Relaxed structures from a DFT study of Ga on Si's site at the Frank partial of interstitial type in Si (Fd-3m)

They can include metastable forms and reference structures, such as a clean host or a free molecule. Learned potentials proposed many of the starting structures, and made any amorphous part.

The defect in the dipole's cell (GaSi623, charge -1), relaxed in r2SCAN:
624
Lattice="20.0514 -20.3168 -0.0005 20.2121 20.3168 -0.0013 0 0 15.3992" pbc="T T T"
Si 25.354 -12.393 0.02
Si 18.646 -9.759 0.018
Si 14.115 -9.163 0.004
Si 20.895 -9.01 0.038
Si 14.133 -6.771 0.042
Si 25.566 6.783 0.038
Si 18.798 9.021 0.037
Si 25.582 9.176 0.001
Si 21.047 9.77 0.016
Si 14.333 12.403 0.019
Si 25.37 -10.051 0.056
Si 27.654 -9.52 0.1
Si 27.65 -7.139 0.114
Si 20.922 -6.659 0.077
Si 29.912 -6.549 0.124
Si 23.2 -5.97 0.097
Si 16.368 -5.898 0.066
Si 23.249 -3.593 0.136
Si 16.383 -3.517 0.116
Si 11.799 -2.812 0.119
Si 18.661 -2.738 0.125
Si 21.039 2.749 0.124
Si 27.916 2.811 0.109
Si 23.318 3.528 0.112
Si 16.452 3.605 0.137
Si 23.331 5.909 0.063
Si 16.495 5.981 0.097
Si 9.776 6.564 0.13
Si 18.775 6.67 0.076
Si 12.04 7.147 0.117
Si 12.036 9.529 0.099
Si 14.321 10.06 0.057
Si 29.939 -4.152 0.162
Si 25.535 -2.882 0.157
Si 18.712 -0.365 0.189
Si 20.987 0.376 0.187
Si 14.165 2.896 0.165
Si 9.757 4.167 0.175
Si 25.539 -0.457 0.271
Si 14.175 0.474 0.278
Si 11.914 -0.294 0.424
Si 27.813 0.289 0.391
Si 8.301 -1.339 1.474
Si 31.379 1.377 1.487
Si 6.014 -1.136 1.599
Si 33.661 1.15 1.621
Si 33.74 -1.116 1.664
Si 5.954 1.126 1.657
Si 3.844 1.955 1.741
Si 37.803 1.978 1.732
Si 22.086 18.35 1.734
Si 19.74 -19.147 1.753
Si 17.555 -15.996 1.839
Si 6.386 -4.768 1.841
Si 8.504 -3.635 1.84
Si 35.848 -1.938 1.753
Si 33.308 4.792 1.848
Si 22.129 16.008 1.836
Si 19.938 19.159 1.753
Si 24.116 -16.062 1.871
Si 19.75 -15.205 1.857
Si 26.441 -13.251 1.944
Si 13.082 -13.202 1.87
Si 19.751 -12.873 1.899
Si 15.263 -12.228 1.89
Si 21.985 -12.145 1.92
Si 15.272 -9.872 1.926
Si 10.808 -9.575 1.891
Si 17.5 -9.017 1.947
Si 10.855 -7.196 1.888
Si 33.33 -4.74 1.902
Si 35.623 -4.24 1.871
Si 31.198 3.663 1.855
Si 6.361 4.74 1.898
Si 28.843 7.209 1.882
Si 22.195 9.03 1.944
Si 28.887 9.588 1.889
Si 24.424 9.886 1.922
Si 17.703 12.157 1.918
Si 24.431 12.244 1.886
Si 19.938 12.885 1.897
Si 26.614 13.223 1.865
Si 13.252 13.256 1.949
Si 19.934 15.217 1.855
Si 28.739 -10.438 2.028
Si 22.009 -9.809 1.96
Si 24.284 -9.181 1.983
Si 30.998 -7.487 2.034
Si 24.309 -6.817 2.018
Si 17.518 -6.655 1.987
Si 26.588 -6.197 2.042
Si 12.976 -6.031 1.97
Si 19.78 -5.881 2.005
Si 12.967 -3.594 2.034
Si 19.814 -3.517 2.046
Si 15.227 -2.735 2.048
Si 24.475 2.745 2.042
Si 19.885 3.529 2.045
Si 26.738 3.598 2.02
Si 19.917 5.893 2.004
Si 26.724 6.038 1.964
Si 13.107 6.21 2.045
Si 22.18 6.667 1.984
Si 15.388 6.829 2.019
Si 8.693 7.499 2.04
Si 15.409 9.192 1.984
Si 17.684 9.821 1.959
Si 10.953 10.45 2.028
Si 26.63 -3.788 2.074
Si 28.91 -3.142 2.124
Si 22.102 -2.788 2.062
Si 22.127 -0.411 2.12
Si 17.571 0.422 2.121
Si 17.596 2.799 2.064
Si 10.792 3.158 2.135
Si 13.07 3.803 2.081
Si 15.304 -0.34 2.175
Si 24.394 0.348 2.164
Si 28.835 -0.705 2.408
Si 10.877 0.72 2.424
Si 8.827 -0.068 3.336
Si 30.875 0.095 3.343
Si 5.036 -1.926 3.546
Si 32.542 -1.576 3.588
Si 2.88 -1.159 3.65
Si 7.154 1.596 3.576
Si 34.66 1.935 3.554
Si 20.756 -18.344 3.682
Si 36.852 -1.142 3.673
Si 2.843 1.155 3.665
Si 36.813 1.172 3.657
Si 18.935 18.355 3.688
Si 20.829 -16.001 3.777
Si 23.045 -15.263 3.798
Si 16.464 -15.229 3.772
Si 16.429 -12.907 3.811
Si 23.077 -12.949 3.842
Si 18.641 -12.099 3.828
Si 11.953 -10.232 3.819
Si 9.707 -6.541 3.803
Si 5.181 -4.216 3.756
Si 9.727 -4.151 3.788
Si 32.25 -3.864 3.818
Si 7.445 3.882 3.82
Si 29.966 4.177 3.791
Si 34.511 4.227 3.76
Si 29.984 6.563 3.805
Si 32.121 7.721 3.797
Si 25.581 9.176 3.85
Si 27.741 10.248 3.814
Si 21.05 12.111 3.825
Si 27.784 12.613 3.794
Si 23.263 12.919 3.807
Si 16.614 12.961 3.842
Si 23.225 15.241 3.766
Si 16.642 15.275 3.798
Si 18.859 16.013 3.777
Si 25.356 -12.391 3.869
Si 25.373 -10.047 3.906
Si 18.648 -9.758 3.868
Si 27.657 -9.516 3.949
Si 14.114 -9.164 3.854
Si 20.896 -9.009 3.888
Si 14.133 -6.772 3.892
Si 20.923 -6.658 3.927
Si 23.201 -5.969 3.946
Si 16.367 -5.898 3.916
Si 23.331 5.909 3.912
Si 16.495 5.981 3.947
Si 18.774 6.67 3.925
Si 25.566 6.782 3.885
Si 18.798 9.021 3.887
Si 12.037 9.528 3.949
Si 21.047 9.77 3.866
Si 14.322 10.055 3.909
Si 14.336 12.397 3.872
Si 27.655 -7.133 3.963
Si 29.919 -6.55 3.975
Si 29.938 -4.153 4.017
Si 23.247 -3.592 3.984
Si 16.382 -3.518 3.966
Si 25.534 -2.883 4.008
Si 11.799 -2.812 3.969
Si 18.66 -2.738 3.975
Si 18.71 -0.365 4.038
Si 20.985 0.377 4.036
Si 21.038 2.749 3.973
Si 27.899 2.825 3.962
Si 14.165 2.896 4.015
Si 23.318 3.528 3.96
Si 16.452 3.605 3.986
Si 9.757 4.166 4.025
Si 9.776 6.563 3.98
Si 12.04 7.146 3.967
Si 25.524 -0.46 4.117
Si 14.174 0.474 4.127
Si 11.914 -0.294 4.273
Si 27.788 0.304 4.255
Si 8.301 -1.338 5.323
Si 31.391 1.35 5.328
Si 6.014 -1.136 5.449
Si 33.736 -1.111 5.522
Si 5.953 1.126 5.506
Si 33.68 1.151 5.46
Si 19.752 -19.147 5.607
Si 35.846 -1.941 5.596
Si 3.843 1.956 5.59
Si 37.818 1.98 5.59
Si 22.092 18.349 5.587
Si 19.946 19.158 5.608
Si 24.117 -16.061 5.72
Si 17.561 -15.995 5.691
Si 19.755 -15.204 5.708
Si 13.078 -13.21 5.719
Si 19.753 -12.872 5.749
Si 15.261 -12.232 5.74
Si 10.807 -9.574 5.742
Si 10.854 -7.195 5.738
Si 6.386 -4.767 5.69
Si 33.329 -4.727 5.747
Si 35.625 -4.242 5.721
Si 8.504 -3.634 5.689
Si 31.187 3.648 5.69
Si 6.361 4.741 5.748
Si 33.306 4.78 5.693
Si 28.837 7.217 5.738
Si 28.884 9.594 5.741
Si 24.431 12.245 5.735
Si 19.939 12.884 5.747
Si 26.613 13.224 5.714
Si 19.936 15.215 5.706
Si 22.131 16.007 5.687
Si 26.442 -13.25 5.793
Si 21.987 -12.144 5.77
Si 15.27 -9.875 5.776
Si 22.01 -9.808 5.81
Si 24.285 -9.18 5.833
Si 17.499 -9.018 5.796
Si 17.517 -6.656 5.837
Si 12.976 -6.031 5.82
Si 26.719 6.044 5.817
Si 22.18 6.667 5.833
Si 22.195 9.03 5.793
Si 15.41 9.19 5.835
Si 17.685 9.82 5.81
Si 24.424 9.887 5.771
Si 17.704 12.156 5.769
Si 13.251 13.263 5.794
Si 28.74 -10.437 5.878
Si 30.999 -7.488 5.886
Si 24.308 -6.817 5.867
Si 26.588 -6.197 5.892
Si 19.78 -5.882 5.855
Si 26.626 -3.789 5.925
Si 12.966 -3.594 5.884
Si 19.813 -3.518 5.895
Si 22.101 -2.787 5.912
Si 15.226 -2.736 5.898
Si 24.47 2.747 5.893
Si 17.595 2.798 5.914
Si 19.884 3.529 5.894
Si 26.731 3.605 5.878
Si 13.07 3.802 5.931
Si 19.916 5.893 5.853
Si 13.107 6.21 5.895
Si 15.388 6.827 5.87
Si 8.693 7.5 5.889
Si 10.954 10.449 5.878
Si 28.905 -3.144 5.977
Si 22.126 -0.411 5.967
Si 15.302 -0.34 6.024
Si 17.568 0.422 5.97
Si 24.393 0.35 6.015
Si 10.792 3.158 5.985
Si 28.817 -0.704 6.262
Si 10.877 0.72 6.274
Si 8.827 -0.068 7.186
Si 30.864 0.083 7.185
Si 5.039 -1.926 7.397
Si 32.537 -1.58 7.444
Si 7.154 1.596 7.426
Si 34.655 1.939 7.408
Si 20.762 -18.343 7.536
Si 2.885 -1.159 7.502
Si 36.842 -1.142 7.522
Si 2.847 1.154 7.517
Si 36.809 1.172 7.502
Si 18.929 18.355 7.536
Si 20.832 -16.001 7.628
Si 23.048 -15.263 7.648
Si 16.464 -15.229 7.621
Si 5.183 -4.216 7.607
Si 9.727 -4.15 7.638
Si 29.967 4.167 7.637
Si 34.508 4.229 7.611
Si 32.12 7.718 7.647
Si 27.783 12.616 7.645
Si 23.227 15.241 7.617
Si 16.642 15.276 7.649
Si 18.859 16.013 7.627
Si 16.428 -12.907 7.661
Si 23.078 -12.949 7.692
Si 25.357 -12.391 7.719
Si 18.64 -12.1 7.678
Si 11.953 -10.234 7.668
Si 18.647 -9.759 7.718
Si 14.113 -9.165 7.704
Si 20.895 -9.01 7.738
Si 14.132 -6.773 7.742
Si 9.706 -6.54 7.653
Si 32.248 -3.868 7.67
Si 7.444 3.882 7.669
Si 29.985 6.557 7.651
Si 25.563 6.785 7.738
Si 18.798 9.02 7.737
Si 25.58 9.178 7.7
Si 21.047 9.77 7.716
Si 27.738 10.253 7.665
Si 21.051 12.111 7.676
Si 14.334 12.403 7.72
Si 23.264 12.919 7.657
Si 16.614 12.961 7.692
Si 25.372 -10.048 7.756
Si 27.657 -9.517 7.799
Si 27.654 -7.134 7.814
Si 20.921 -6.659 7.776
Si 29.917 -6.551 7.826
Si 23.2 -5.97 7.796
Si 16.366 -5.899 7.766
Si 23.244 -3.594 7.834
Si 16.381 -3.519 7.816
Si 11.799 -2.811 7.819
Si 18.659 -2.739 7.824
Si 21.036 2.749 7.823
Si 27.895 2.823 7.814
Si 23.315 3.529 7.811
Si 16.452 3.604 7.837
Si 23.329 5.91 7.762
Si 16.495 5.98 7.797
Si 9.776 6.563 7.829
Si 18.775 6.669 7.776
Si 12.041 7.146 7.816
Si 12.037 9.528 7.799
Si 14.321 10.059 7.757
Si 29.935 -4.153 7.87
Si 25.53 -2.885 7.86
Si 18.707 -0.366 7.886
Si 20.981 0.376 7.883
Si 14.165 2.896 7.865
Si 9.757 4.166 7.875
Si 25.519 -0.462 7.969
Si 14.174 0.474 7.978
Si 11.914 -0.294 8.124
Si 27.78 0.303 8.113
Si 8.303 -1.338 9.174
Si 31.389 1.355 9.162
Si 6.016 -1.136 9.3
Si 33.677 1.152 9.313
Si 35.839 -1.941 9.447
Si 33.727 -1.11 9.382
Si 5.955 1.126 9.358
Si 3.846 1.956 9.442
Si 37.811 1.979 9.439
Si 22.09 18.349 9.435
Si 19.746 -19.147 9.455
Si 17.56 -15.996 9.54
Si 6.386 -4.767 9.542
Si 8.504 -3.634 9.54
Si 31.184 3.649 9.541
Si 33.304 4.78 9.546
Si 22.131 16.007 9.536
Si 19.943 19.158 9.455
Si 24.117 -16.061 9.571
Si 19.754 -15.204 9.557
Si 26.441 -13.251 9.643
Si 13.077 -13.21 9.57
Si 19.752 -12.873 9.599
Si 15.259 -12.233 9.589
Si 21.986 -12.145 9.619
Si 15.27 -9.875 9.626
Si 10.807 -9.573 9.591
Si 17.498 -9.019 9.646
Si 10.856 -7.194 9.587
Si 33.326 -4.726 9.601
Si 35.623 -4.242 9.571
Si 6.361 4.74 9.598
Si 28.836 7.217 9.583
Si 22.195 9.03 9.644
Si 28.885 9.595 9.587
Si 24.424 9.887 9.623
Si 17.704 12.156 9.619
Si 24.431 12.245 9.586
Si 19.939 12.884 9.597
Si 26.614 13.224 9.566
Si 13.25 13.264 9.645
Si 19.936 15.215 9.556
Si 28.739 -10.438 9.727
Si 22.008 -9.81 9.66
Si 24.283 -9.182 9.683
Si 30.998 -7.49 9.736
Si 24.306 -6.819 9.717
Si 17.516 -6.657 9.687
Si 26.586 -6.199 9.742
Si 12.976 -6.03 9.67
Si 19.778 -5.883 9.704
Si 12.967 -3.594 9.734
Si 19.811 -3.519 9.745
Si 15.227 -2.735 9.748
Si 24.468 2.746 9.743
Si 19.885 3.528 9.745
Si 26.729 3.604 9.731
Si 19.917 5.893 9.704
Si 26.719 6.042 9.666
Si 13.107 6.21 9.745
Si 22.18 6.667 9.685
Si 15.388 6.828 9.718
Si 8.693 7.499 9.739
Si 15.409 9.191 9.683
Si 17.685 9.82 9.659
Si 10.954 10.448 9.727
Si 26.624 -3.791 9.776
Si 28.902 -3.143 9.828
Si 22.098 -2.79 9.762
Si 22.118 -0.413 9.813
Si 17.571 0.422 9.821
Si 17.596 2.798 9.764
Si 10.792 3.158 9.835
Si 13.07 3.802 9.781
Si 15.304 -0.34 9.875
Si 24.379 0.349 9.862
Si 28.812 -0.704 10.113
Si 10.877 0.72 10.124
Si 8.828 -0.068 11.037
Si 30.858 0.102 11.025
Si 5.037 -1.926 11.247
Si 32.523 -1.572 11.303
Si 7.155 1.596 11.277
Si 34.643 1.927 11.274
Si 20.757 -18.344 11.385
Si 2.882 -1.159 11.35
Si 36.844 -1.143 11.37
Si 2.844 1.154 11.366
Si 36.802 1.17 11.352
Si 18.929 18.355 11.383
Si 20.828 -16.002 11.478
Si 23.045 -15.264 11.498
Si 16.461 -15.232 11.47
Si 23.076 -12.95 11.542
Si 16.426 -12.91 11.51
Si 18.638 -12.102 11.527
Si 11.954 -10.232 11.517
Si 9.707 -6.541 11.503
Si 5.182 -4.216 11.457
Si 9.728 -4.151 11.488
Si 32.241 -3.864 11.521
Si 7.445 3.882 11.52
Si 29.955 4.178 11.483
Si 34.508 4.221 11.46
Si 29.981 6.562 11.496
Si 32.118 7.722 11.496
Si 27.742 10.248 11.516
Si 21.05 12.111 11.526
Si 27.785 12.612 11.495
Si 23.263 12.919 11.508
Si 16.613 12.962 11.541
Si 23.226 15.241 11.467
Si 16.641 15.277 11.5
Si 18.858 16.013 11.475
Si 25.355 -12.393 11.569
Si 25.37 -10.05 11.606
Si 18.645 -9.761 11.568
Si 27.654 -9.52 11.648
Si 14.113 -9.163 11.554
Si 20.893 -9.012 11.587
Si 14.133 -6.772 11.592
Si 20.919 -6.661 11.626
Si 23.197 -5.974 11.646
Si 16.367 -5.898 11.616
Si 23.331 5.909 11.613
Si 16.495 5.981 11.647
Si 18.775 6.669 11.626
Si 25.566 6.783 11.589
Si 18.798 9.021 11.587
Si 25.582 9.177 11.551
Si 12.036 9.528 11.649
Si 21.047 9.77 11.566
Si 14.321 10.057 11.605
Si 14.334 12.4 11.568
Si 27.65 -7.139 11.664
Si 29.914 -6.554 11.674
Si 29.929 -4.16 11.72
Si 23.242 -3.597 11.683
Si 16.382 -3.518 11.666
Si 25.526 -2.889 11.71
Si 11.799 -2.811 11.669
Si 18.661 -2.738 11.675
Si 18.712 -0.366 11.738
Si 20.987 0.376 11.737
Si 21.039 2.749 11.674
Si 27.895 2.817 11.665
Si 14.165 2.896 11.715
Si 23.318 3.528 11.664
Si 16.452 3.605 11.687
Si 9.757 4.167 11.725
Si 9.776 6.564 11.679
Si 12.04 7.146 11.666
Si 25.502 -0.465 11.809
Si 14.175 0.474 11.827
Si 11.914 -0.294 11.973
Si 27.749 0.291 11.956
Si 8.301 -1.339 13.024
Si 31.345 1.376 12.998
Si 6.014 -1.136 13.149
Si 33.712 -1.119 13.25
Si 5.954 1.126 13.207
Si 33.627 1.144 13.166
Si 19.742 -19.147 13.305
Si 35.83 -1.935 13.289
Si 3.844 1.955 13.291
Si 37.806 1.976 13.289
Si 22.088 18.349 13.284
Si 19.941 19.158 13.304
Si 24.116 -16.062 13.42
Si 17.555 -15.998 13.39
Si 19.749 -15.207 13.407
Si 13.081 -13.202 13.417
Si 19.749 -12.876 13.449
Si 15.261 -12.227 13.438
Si 10.808 -9.574 13.441
Si 10.856 -7.196 13.437
Si 6.386 -4.768 13.391
Si 33.327 -4.732 13.446
Si 35.62 -4.237 13.419
Si 8.504 -3.635 13.39
Si 31.195 3.66 13.369
Si 6.36 4.74 13.448
Si 33.305 4.792 13.388
Si 28.841 7.21 13.437
Si 28.887 9.588 13.439
Si 24.431 12.244 13.436
Si 19.938 12.885 13.447
Si 26.614 13.222 13.415
Si 19.934 15.216 13.406
Si 22.129 16.007 13.386
Si 26.44 -13.251 13.493
Si 21.982 -12.148 13.469
Si 15.272 -9.871 13.475
Si 22.004 -9.814 13.509
Si 24.278 -9.188 13.533
Si 17.5 -9.017 13.496
Si 17.518 -6.655 13.537
Si 12.976 -6.03 13.52
Si 26.722 6.039 13.516
Si 22.18 6.667 13.534
Si 22.196 9.03 13.494
Si 15.409 9.192 13.533
Si 17.684 9.821 13.509
Si 24.424 9.886 13.472
Si 17.703 12.157 13.469
Si 13.25 13.261 13.489
Si 28.738 -10.438 13.577
Si 30.997 -7.488 13.586
Si 24.3 -6.827 13.567
Si 26.576 -6.211 13.591
Si 19.78 -5.882 13.555
Si 26.617 -3.809 13.623
Si 12.967 -3.594 13.584
Si 19.814 -3.518 13.596
Si 22.102 -2.789 13.613
Si 15.227 -2.735 13.598
Si 24.474 2.745 13.595
Si 17.597 2.799 13.614
Si 19.885 3.529 13.595
Si 26.736 3.603 13.583
Si 13.07 3.803 13.63
Si 19.917 5.893 13.554
Si 13.107 6.21 13.595
Si 15.388 6.829 13.569
Si 8.692 7.499 13.589
Si 10.953 10.449 13.577
Si 28.883 -3.155 13.67
Si 22.129 -0.412 13.669
Si 15.305 -0.339 13.724
Si 24.396 0.348 13.721
Si 17.571 0.422 13.671
Si 10.792 3.158 13.685
Si 28.771 -0.738 13.905
Si 10.877 0.72 13.973
Si 8.828 -0.069 14.886
Ga 30.817 0.081 14.903
Si 5.036 -1.926 15.096
Si 7.154 1.596 15.126
Si 34.626 1.935 15.105
Si 20.757 -18.345 15.233
Si 32.515 -1.61 15.166
Si 2.881 -1.159 15.2
Si 36.835 -1.143 15.216
Si 2.843 1.154 15.215
Si 36.787 1.172 15.198
Si 18.923 18.358 15.232
Si 20.828 -16.002 15.327
Si 23.044 -15.264 15.348
Si 16.456 -15.231 15.319
Si 5.181 -4.216 15.306
Si 9.728 -4.151 15.338
Si 29.986 4.162 15.334
Si 34.498 4.227 15.308
Si 29.995 6.551 15.349
Si 32.122 7.722 15.346
Si 27.785 12.612 15.345
Si 23.225 15.241 15.316
Si 16.639 15.278 15.347
Si 18.856 16.015 15.325
Si 23.075 -12.951 15.391
Si 16.425 -12.908 15.359
Si 18.638 -12.101 15.377
Si 11.955 -10.232 15.367
Si 9.707 -6.541 15.352
Si 32.257 -3.889 15.374
Si 7.444 3.882 15.369
Si 27.741 10.248 15.365
Si 21.05 12.111 15.375
Si 23.263 12.919 15.357
Si 16.612 12.963 15.39
